Relaxed crystal structures

ScAu2Al (Fm-3m), relaxed in PBEsol:
{"group": "Fm-3m", "cell": {"a": 6.509}, "sites": [["Sc", "4a", 0, 0, 0], ["Au", "8c", 0.25, 0.25, 0.25], ["Al", "4b", 0.5, 0.5, 0.5]]}
